Relaxed structures: MgAl2Se4 on PbI2

In the stack, the two sheets are strained by up to about 3% to share a cell.

The stack (Al8I6Mg4Pb3Se16), relaxed in r2SCAN+rVV10:
37
Lattice="7.8238 0 0 -3.9119 6.7756 0 0 0 31.0085" pbc="T T F"
I 2.612 0 6.98
I -1.306 2.261 6.98
I 2.606 4.514 6.98
Pb 7.823 -0.001 8.889
Pb 3.911 2.259 8.884
Pb 0.001 4.516 8.883
I 1.299 2.252 10.797
I 5.207 4.525 10.791
I 1.318 6.773 10.78
Se 0.307 0.169 14.445
Se 4.211 0.172 14.47
Se -1.641 3.552 14.46
Se 2.27 3.565 14.453
Al 2.262 1.302 15.494
Al 6.18 1.298 15.495
Al 0.311 4.686 15.496
Al 4.223 4.689 15.492
Se 2.265 1.301 17.784
Se 6.179 1.299 17.785
Se 0.311 4.687 17.785
Se 4.224 4.688 17.783
Mg 0.309 0.169 19.214
Mg 4.221 0.169 19.215
Mg -1.647 3.557 19.215
Mg 2.264 3.557 19.214
Se 0.312 2.428 20.659
Se 4.223 2.428 20.659
Se -1.644 5.816 20.659
Se 2.268 5.816 20.659
Al 0.311 2.429 22.95
Al 4.223 2.429 22.95
Al -1.645 5.817 22.95
Al 2.267 5.817 22.95
Se 0.309 0.17 23.993
Se 4.221 0.17 23.993
Se -1.647 3.558 23.993
Se 2.265 3.558 23.993
